Relaxed structures: Fm-3m Au(111) on P21/c SrBiO3(011)

8 cells of Au(111) on 1 of SrBiO3(011), with [10-1] along [100]; the film is strained by +3.8% and +2.1% in the plane and −3.9% along its normal. The learned potential PET-MAD placed the film on the substrate, for up to three pairs of terminations. DFT then relaxed up to 6 Å on each side of the interface, with the rest of the substrate held and the rest of the film rigid, and the same atoms of each slab alone.

The interface (40 Au, 20 Bi, 60 O and 20 Sr atoms), relaxed in r2SCAN+rVV10:
140
Lattice="5.9366 0 0 0 10.4571 0 0 0 50.4" pbc="T T F"
Bi 2.872 5.612 7.449
O 4.181 4.187 8.156
Sr 3.034 1.825 8.489
O 3.545 7.275 8.456
O 0.677 2.35 8.682
O 1.294 9.561 8.688
O 4.265 10.219 8.683
O 1.332 5.378 8.835
Sr 5.91 7.576 8.936
Bi 5.843 3.9 9.711
Bi 2.956 9.067 9.72
Sr 5.903 0.493 10.441
O 4.305 2.64 10.458
O 5.212 5.641 10.643
O 1.847 7.745 10.958
O 4.66 8.673 10.968
O 2.425 0.219 11.067
Sr 2.804 5.452 11.214
O 1.183 3.47 11.346
Bi 3.003 2.057 12.212
Bi 5.913 7.309 12.268
O 4.83 0.921 12.973
Sr 3.046 9.216 13.195
O 3.585 4.031 13.295
O 1.25 5.849 13.479
O 4.075 6.943 13.546
Sr 0.078 3.624 13.698
O 0.617 8.961 13.709
O 1.718 1.33 13.99
Bi 0 0.29 14.683
Bi 2.968 5.519 14.683
O 4.218 9.708 15.377
O 5.32 2.077 15.658
Sr 5.859 7.413 15.669
O 1.862 4.094 15.82
O 4.687 5.188 15.888
O 2.352 7.007 16.072
Sr 2.891 1.822 16.172
O 1.107 10.117 16.393
Bi 0 3.728 17.165
Bi 2.968 8.956 17.165
O 4.83 7.796 17.936
Sr 3.046 5.633 18.158
O 3.585 0.449 18.257
O 1.25 2.267 18.441
O 4.075 3.361 18.509
Sr 0.078 0.042 18.661
O 0.617 5.378 18.671
O 1.718 8.204 18.953
Bi 2.968 1.936 19.646
Bi 0 7.165 19.646
O 4.218 6.125 20.339
Sr 5.859 3.831 20.631
O 5.32 8.952 20.621
O 1.862 0.512 20.783
O 4.687 1.606 20.851
O 2.352 3.424 21.035
Sr 2.891 8.697 21.134
O 1.107 6.534 21.356
Bi 0 0.145 22.127
Bi 2.968 5.374 22.127
O 4.83 4.213 22.899
Sr 3.046 2.051 23.121
O 3.585 7.323 23.22
O 1.25 9.142 23.404
O 4.075 10.235 23.472
O 0.617 1.796 23.634
Sr 0.078 6.916 23.623
O 1.718 4.622 23.916
Bi 0 3.583 24.609
Bi 2.968 8.811 24.609
O 4.218 2.543 25.302
Sr 5.859 0.248 25.594
O 5.32 5.369 25.584
O 1.862 7.387 25.746
O 4.687 8.48 25.814
O 2.352 10.299 25.998
Sr 2.891 5.114 26.097
O 1.107 2.952 26.319
Bi 2.967 1.79 27.081
Bi 5.935 7.02 27.136
O 4.851 0.709 27.84
Sr 3.022 8.899 28.118
O 3.54 3.783 28.18
O 1.306 5.606 28.322
Sr 0.028 3.411 28.432
O 4.107 6.684 28.564
O 0.597 8.648 28.583
O 1.73 0.911 28.784
Bi 5.919 0.008 29.541
Bi 2.95 5.217 29.649
O 4.229 9.53 30.216
O 5.27 1.93 30.441
O 1.806 3.488 30.47
O 4.944 4.883 30.576
Sr 5.805 7.338 30.625
Sr 2.94 1.079 30.909
O 2.219 6.489 31.131
O 1.081 9.85 31.229
Bi 0.075 3.468 31.705
Au 2.479 7.176 33.303
Au 0.909 9.792 33.455
Au 3.868 9.605 33.637
Au 5.349 7.148 33.8
Au 5.125 1.67 33.851
Au 2.274 1.984 33.887
Au 3.871 4.542 33.863
Au 1.046 4.831 33.949
Au 2.251 8.817 35.838
Au 0.81 0.932 36.035
Au 3.736 6.342 36.035
Au 5.285 8.907 36.027
Au 3.735 0.922 36.107
Au 5.342 3.603 36.053
Au 2.353 3.652 36.127
Au 0.808 6.362 36.139
Au 2.298 0.131 38.324
Au 5.267 0.131 38.324
Au 0.814 2.746 38.324
Au 3.783 2.746 38.324
Au 2.298 5.36 38.324
Au 5.267 5.36 38.324
Au 0.814 7.974 38.324
Au 3.783 7.974 38.324
Au 2.299 1.869 40.599
Au 5.268 1.869 40.599
Au 0.815 4.483 40.599
Au 3.784 4.483 40.599
Au 2.299 7.098 40.599
Au 5.268 7.098 40.599
Au 0.815 9.712 40.599
Au 3.784 9.712 40.599
Au 0.818 0.987 42.92
Au 3.786 0.987 42.92
Au 2.302 3.601 42.92
Au 5.27 3.601 42.92
Au 0.818 6.215 42.92
Au 3.786 6.215 42.92
Au 2.302 8.829 42.92
Au 5.27 8.829 42.92

The slab of P21/c SrBiO3(011) alone (20 Bi, 60 O and 20 Sr atoms), relaxed in r2SCAN+rVV10:
100
Lattice="5.9366 0 0 0 10.4571 0 0 0 38.4" pbc="T T F"
Bi 2.872 5.612 7.036
O 4.181 4.187 7.743
O 3.545 7.275 8.042
Sr 3.034 1.825 8.076
O 0.677 2.35 8.269
O 1.294 9.561 8.275
O 4.265 10.219 8.27
O 1.332 5.378 8.421
Sr 5.91 7.576 8.523
Bi 5.843 3.9 9.298
Bi 2.956 9.067 9.307
Sr 5.903 0.493 10.028
O 4.305 2.64 10.044
O 5.212 5.641 10.23
O 1.847 7.745 10.545
O 4.66 8.673 10.555
O 2.425 0.219 10.653
Sr 2.804 5.452 10.801
O 1.183 3.47 10.933
Bi 3.003 2.057 11.799
Bi 5.913 7.309 11.855
O 4.83 0.921 12.56
Sr 3.046 9.216 12.782
O 3.585 4.031 12.881
O 1.25 5.849 13.065
O 4.075 6.943 13.133
Sr 0.078 3.624 13.285
O 0.617 8.961 13.295
O 1.718 1.33 13.577
Bi 0 0.29 14.27
Bi 2.968 5.519 14.27
O 4.218 9.708 14.963
O 5.32 2.077 15.245
Sr 5.859 7.413 15.255
O 1.862 4.094 15.407
O 4.687 5.188 15.475
O 2.352 7.007 15.659
Sr 2.891 1.822 15.758
O 1.107 10.117 15.98
Bi 0 3.728 16.752
Bi 2.968 8.956 16.752
O 4.83 7.796 17.523
Sr 3.046 5.633 17.745
O 3.585 0.449 17.844
O 1.25 2.267 18.028
O 4.075 3.361 18.096
Sr 0.078 0.042 18.248
O 0.617 5.378 18.258
O 1.718 8.204 18.54
Bi 2.968 1.936 19.233
Bi 0 7.165 19.233
O 4.218 6.125 19.926
Sr 5.859 3.831 20.218
O 5.32 8.952 20.208
O 1.862 0.512 20.37
O 4.687 1.606 20.438
O 2.352 3.424 20.622
Sr 2.891 8.697 20.721
O 1.107 6.534 20.943
Bi 0 0.145 21.714
Bi 2.968 5.374 21.714
O 4.83 4.213 22.486
Sr 3.046 2.051 22.707
O 3.585 7.323 22.807
O 1.25 9.142 22.991
O 4.075 10.235 23.058
O 0.617 1.796 23.221
Sr 0.078 6.916 23.21
O 1.718 4.622 23.502
Bi 0 3.583 24.195
Bi 2.968 8.811 24.195
O 4.218 2.543 24.889
Sr 5.859 0.248 25.181
O 5.32 5.369 25.17
O 1.862 7.387 25.333
O 4.687 8.48 25.4
O 2.352 10.299 25.584
Sr 2.891 5.114 25.684
O 1.107 2.952 25.905
Bi 2.949 1.787 26.647
Bi 0.007 6.997 26.713
O 4.861 0.787 27.467
Sr 3.023 8.867 27.693
O 3.555 3.762 27.843
O 1.333 5.53 27.841
Sr 0.053 3.351 28.067
O 0.584 8.681 28.119
O 4.115 6.669 28.164
O 1.672 1.043 28.35
Bi 5.916 0.021 29.131
Bi 2.948 5.22 29.219
O 4.198 9.561 29.764
O 5.231 1.978 30.229
O 1.803 3.464 30.192
O 4.994 4.937 30.238
Sr 5.884 7.389 30.189
Sr 2.883 1.049 30.457
O 2.164 6.407 30.615
O 1.063 9.882 30.733
Bi 0.082 3.542 31.358

The strained slab of Fm-3m Au(111) alone (40 Au atoms), relaxed in r2SCAN+rVV10:
40
Lattice="5.9366 0 0 0 10.4571 0 0 0 22.4" pbc="T T F"
Au 2.305 1.942 6.647
Au 5.273 1.942 6.647
Au 0.821 4.556 6.647
Au 3.789 4.556 6.647
Au 2.305 7.17 6.647
Au 5.273 7.17 6.647
Au 0.821 9.785 6.647
Au 3.789 9.785 6.647
Au 0.819 1.051 8.933
Au 3.788 1.051 8.932
Au 2.304 3.666 8.932
Au 5.272 3.666 8.932
Au 0.819 6.28 8.932
Au 3.788 6.28 8.932
Au 2.304 8.894 8.932
Au 5.272 8.894 8.932
Au 2.303 0.15 11.198
Au 5.271 0.15 11.198
Au 0.819 2.764 11.198
Au 3.787 2.764 11.198
Au 2.303 5.379 11.198
Au 5.271 5.379 11.198
Au 0.819 7.993 11.198
Au 3.787 7.993 11.198
Au 2.304 1.888 13.473
Au 5.272 1.888 13.473
Au 0.82 4.502 13.473
Au 3.788 4.502 13.473
Au 2.304 7.116 13.473
Au 5.272 7.116 13.473
Au 0.82 9.731 13.473
Au 3.788 9.731 13.473
Au 0.822 1.005 15.794
Au 3.79 1.005 15.794
Au 2.306 3.62 15.794
Au 5.275 3.62 15.794
Au 0.822 6.234 15.794
Au 3.79 6.234 15.794
Au 2.306 8.848 15.794
Au 5.274 8.848 15.794
